Relaxed structures: Zr3CP

Films of Zr3CP with (100) faces were cut to different thicknesses. Each has the bulk's composition, and bare surfaces. Indices refer to the conventional cell of the ordered crystal (Cmcm). The in-plane lattice was held at the bulk's, and all atoms relaxed.

The (100) surface of Zr3CP (Cmcm), 3.4 Å film, relaxed in r2SCAN (VASP):
20
Lattice="11.0532 0 0 0 8.6705 0 0 0 14.7213" pbc="T T F"
Zr 9.032 0.289 6.112
Zr 9.032 4.047 6.112
Zr 2.021 4.624 6.112
Zr 2.021 8.382 6.112
C 0 0 6.563
C 0 4.335 6.563
P 2.876 2.168 6.853
P 8.178 6.503 6.853
Zr 0.145 2.168 7.316
Zr 10.908 6.503 7.316
Zr 5.672 2.168 7.405
Zr 5.381 6.503 7.405
P 8.402 2.168 7.869
P 2.651 6.503 7.869
C 5.527 0 8.158
C 5.527 4.335 8.158
Zr 3.506 0.289 8.61
Zr 3.506 4.047 8.61
Zr 7.548 4.624 8.61
Zr 7.548 8.382 8.61

The (100) surface of Zr3CP (Cmcm), 3.4 Å film, relaxed in PBEsol (GPAW):
20
Lattice="10.8988 0 0 0 8.6007 0 0 0 14.7213" pbc="T T F"
Zr 8.88 0.26 6.106
Zr 8.88 4.041 6.106
Zr 2.019 4.56 6.106
Zr 2.019 8.341 6.106
C 0 0 6.541
C 0 4.3 6.541
P 2.836 2.15 6.911
P 8.062 6.451 6.911
Zr 0.139 2.15 7.299
Zr 10.76 6.451 7.299
Zr 5.589 2.15 7.422
Zr 5.31 6.451 7.422
P 8.286 2.15 7.811
P 2.613 6.451 7.811
C 5.449 0 8.18
C 5.449 4.3 8.18
Zr 3.43 0.26 8.616
Zr 3.43 4.041 8.616
Zr 7.469 4.56 8.616
Zr 7.469 8.341 8.616

The (100) surface of Zr3CP (Cmcm), 5.2 Å film, relaxed in r2SCAN (VASP):
30
Lattice="11.0532 0 0 0 8.6705 0 0 0 16.4427" pbc="T T F"
P 2.636 2.168 6.385
P 8.417 6.503 6.385
Zr 6.058 2.168 6.495
Zr 4.995 6.503 6.495
Zr 9.515 0.341 6.645
Zr 9.515 3.994 6.645
Zr 1.539 4.677 6.645
Zr 1.539 8.329 6.645
C 5.527 0 6.666
C 5.527 4.335 6.666
C 0 0 8.221
Zr 4.011 0.505 8.221
Zr 0.751 2.168 8.221
P 8.125 2.168 8.221
Zr 4.011 3.83 8.221
C 0 4.335 8.221
Zr 7.042 4.84 8.221
P 2.929 6.503 8.221
Zr 10.302 6.503 8.221
Zr 7.042 8.165 8.221
C 5.527 0 9.777
Zr 9.515 0.341 9.798
Zr 9.515 3.994 9.798
C 5.527 4.335 9.777
Zr 1.539 4.677 9.798
Zr 1.539 8.329 9.798
Zr 6.058 2.168 9.948
Zr 4.995 6.503 9.948
P 2.636 2.168 10.058
P 8.417 6.503 10.058

The (100) surface of Zr3CP (Cmcm), 5.2 Å film, relaxed in PBEsol (GPAW):
30
Lattice="10.8988 0 0 0 8.6007 0 0 0 16.4427" pbc="T T F"
P 2.612 2.15 6.411
P 8.287 6.451 6.411
Zr 5.976 2.15 6.514
Zr 4.923 6.451 6.514
C 5.449 0 6.68
Zr 9.378 0.365 6.668
Zr 9.378 3.935 6.668
C 5.449 4.3 6.68
Zr 1.521 4.665 6.668
Zr 1.521 8.236 6.668
C 0 0 8.221
Zr 3.944 0.499 8.221
Zr 0.723 2.15 8.221
P 8.005 2.15 8.221
Zr 3.944 3.801 8.221
C 0 4.3 8.221
Zr 6.955 4.799 8.221
P 2.893 6.451 8.221
Zr 10.176 6.451 8.221
Zr 6.955 8.102 8.221
C 5.449 0 9.762
Zr 9.378 0.365 9.775
Zr 9.378 3.935 9.775
C 5.449 4.3 9.762
Zr 1.521 4.665 9.775
Zr 1.521 8.236 9.775
Zr 5.976 2.15 9.928
Zr 4.923 6.451 9.928
P 2.612 2.15 10.032
P 8.287 6.451 10.032

The (100) surface of Zr3CP (Cmcm), 6.9 Å film, relaxed in r2SCAN (VASP):
40
Lattice="11.0532 0 0 0 8.6705 0 0 0 18.164" pbc="T T F"
Zr 9.549 0.299 6.539
P 2.764 2.168 6.487
Zr 5.902 2.168 6.489
Zr 9.549 4.036 6.539
Zr 1.504 4.634 6.539
Zr 5.151 6.503 6.489
P 8.29 6.503 6.487
Zr 1.504 8.371 6.539
C 5.527 0 6.732
C 5.527 4.335 6.732
P 8.132 2.168 7.968
P 2.922 6.503 7.968
C 0 0 8.142
C 0 4.335 8.142
Zr 0.765 2.168 8.211
Zr 10.288 6.503 8.211
Zr 4.037 0.487 8.265
Zr 4.037 3.848 8.265
Zr 7.016 4.822 8.265
Zr 7.016 8.183 8.265
Zr 9.563 0.487 9.899
Zr 9.563 3.848 9.899
Zr 1.49 4.822 9.899
Zr 1.49 8.183 9.899
C 5.527 0 10.022
Zr 6.291 2.168 9.953
C 5.527 4.335 10.022
Zr 4.762 6.503 9.953
P 2.605 2.168 10.196
P 8.448 6.503 10.196
C 0 0 11.432
C 0 4.335 11.432
Zr 4.022 0.299 11.625
Zr 4.022 4.036 11.625
Zr 7.031 4.634 11.625
Zr 7.031 8.371 11.625
Zr 0.375 2.168 11.675
P 8.29 2.168 11.677
P 2.763 6.503 11.677
Zr 10.678 6.503 11.675

The (100) surface of Zr3CP (Cmcm), 6.9 Å film, relaxed in PBEsol (GPAW):
40
Lattice="10.8988 0 0 0 8.6007 0 0 0 18.164" pbc="T T F"
P 2.74 2.15 6.505
Zr 5.852 2.15 6.513
Zr 5.046 6.451 6.513
P 8.159 6.451 6.505
Zr 9.4 0.32 6.571
Zr 9.4 3.98 6.571
Zr 1.499 4.621 6.571
Zr 1.499 8.28 6.571
C 5.449 0 6.747
C 5.449 4.3 6.747
P 8.035 2.15 8.012
P 2.864 6.451 8.012
C 0 0 8.148
C 0 4.3 8.148
Zr 0.745 2.15 8.209
Zr 10.154 6.451 8.209
Zr 3.977 0.491 8.284
Zr 3.977 3.809 8.284
Zr 6.921 4.792 8.284
Zr 6.921 8.109 8.284
Zr 9.427 0.491 9.88
Zr 9.427 3.809 9.88
Zr 1.472 4.792 9.88
Zr 1.472 8.109 9.88
C 5.449 0 10.016
Zr 6.195 2.15 9.955
C 5.449 4.3 10.016
Zr 4.704 6.451 9.955
P 2.585 2.15 10.152
P 8.314 6.451 10.152
C 0 0 11.417
C 0 4.3 11.417
Zr 3.95 0.32 11.593
Zr 3.95 3.98 11.593
Zr 6.949 4.621 11.593
Zr 6.949 8.28 11.593
Zr 0.403 2.15 11.651
P 8.189 2.15 11.659
P 2.71 6.451 11.659
Zr 10.496 6.451 11.651
